Relaxed surfaces of La3ZrO (Pm-3m)

Miller indices refer to the conventional cell with roughly a = 5.1 Å. A slab's termination, or an adsorbate's site, needn't be the most stable one. Unless it was free, the lattice is the bulk crystal's, which may come from another functional.

A (100) slab (6 La, 2 O and 2 Zr atoms), relaxed in RPBE with the first 5 atoms held:
10
Lattice="5.142 0 0 0 5.142 0 0 0 23.3531" pbc="T T F"
La 2.571 2.571 6.688
Zr 0 0 6.913
La 2.571 0 9.141
La 0 2.571 9.141
O 2.571 2.571 9.141
La 2.571 2.571 11.733
Zr 0 0 11.772
La 2.571 0 14.24
La 0 2.571 14.24
O 2.571 2.571 14.341

A (100) slab with H added as an adsorbate (1 H, 6 La, 2 O and 2 Zr atoms), relaxed in RPBE with the first 5 atoms held:
11
Lattice="5.142 0 0 0 5.142 0 0 0 23.3531" pbc="T T F"
La 2.571 2.571 6.688
Zr 0 0 6.913
La 2.571 0 9.141
La 0 2.571 9.141
O 2.571 2.571 9.141
La 2.571 2.572 11.74
Zr 0 0 11.882
H 0 0.001 13.973
La 2.571 0.003 14.28
La 0 2.573 14.281
O 2.571 2.572 14.374

A (100) slab with H added as an adsorbate (1 H, 6 La, 2 O and 2 Zr atoms), relaxed in RPBE with the first 5 atoms held:
11
Lattice="5.142 0 0 0 5.142 0 0 0 23.3531" pbc="T T F"
O 2.571 2.571 6.537
La 2.571 0 6.642
La 0 2.571 6.642
Zr 0 0 9.141
La 2.571 2.571 9.141
La 2.579 0 11.707
La 0.011 2.571 11.769
O 2.572 2.571 11.753
Zr 5.065 0 13.976
H 2.905 0 14.179
La 2.595 2.571 14.238

A (100) slab with H added as an adsorbate (1 H, 6 La, 2 O and 2 Zr atoms), relaxed in RPBE with the first 5 atoms held:
11
Lattice="5.142 0 0 0 5.142 0 0 0 23.3531" pbc="T T F"
O 2.571 2.571 6.537
La 2.571 0 6.642
La 0 2.571 6.642
Zr 0 0 9.141
La 2.571 2.571 9.141
La 2.571 5.141 11.724
La 0 2.568 11.794
O 2.571 2.571 11.774
Zr 0 5.139 14.002
H 2.571 5.13 14.23
La 2.571 2.561 14.261

A (100) slab with H added as an adsorbate (1 H, 6 La, 2 O and 2 Zr atoms), relaxed in RPBE with the first 5 atoms held:
11
Lattice="5.142 0 0 0 5.142 0 0 0 23.3531" pbc="T T F"
O 2.571 2.571 6.537
La 2.571 0 6.642
La 0 2.571 6.642
Zr 0 0 9.141
La 2.571 2.571 9.141
La 2.571 0 11.713
La 0 2.571 11.713
O 2.571 2.571 11.751
Zr 0 0 14.015
La 2.571 2.571 14.22
H 0 0 15.948

A (100) slab with OH added as an adsorbate (1 H, 6 La, 3 O and 2 Zr atoms), relaxed in RPBE with the first 5 atoms held:
12
Lattice="5.142 0 0 0 5.142 0 0 0 23.3531" pbc="T T F"
O 2.571 2.571 6.537
La 2.571 0 6.642
La 0 2.571 6.642
Zr 0 0 9.141
La 2.571 2.571 9.141
La 2.56 0.002 11.706
La 5.14 2.589 11.7
O 2.583 2.555 11.786
Zr 0.081 5.034 14.127
La 2.496 2.654 14.247
O 0.93 4.095 15.815
H 1.344 4.667 16.484

A (100) slab with N added as an adsorbate (6 La, 1 N, 2 O and 2 Zr atoms), relaxed in RPBE with the first 5 atoms held:
11
Lattice="5.142 0 0 0 5.142 0 0 0 23.3531" pbc="T T F"
O 2.571 2.571 6.537
La 2.571 0 6.642
La 0 2.571 6.642
Zr 0 0 9.141
La 2.571 2.571 9.141
La 0.001 2.571 11.721
La 2.599 0 11.811
O 2.544 2.571 11.884
Zr 4.928 0 14.268
La 2.613 2.571 14.395
N 2.975 0 14.483

A (100) slab with N added as an adsorbate (6 La, 1 N, 2 O and 2 Zr atoms), relaxed in RPBE with the first 5 atoms held:
11
Lattice="5.142 0 0 0 5.142 0 0 0 23.3531" pbc="T T F"
La 2.571 2.571 6.688
Zr 0 0 6.913
La 2.571 0 9.141
La 0 2.571 9.141
O 2.571 2.571 9.141
La 2.571 2.498 11.662
Zr 0 0.089 11.888
N 0 4.82 13.888
La 2.571 5.107 14.309
La 0 2.539 14.446
O 2.571 2.605 14.365
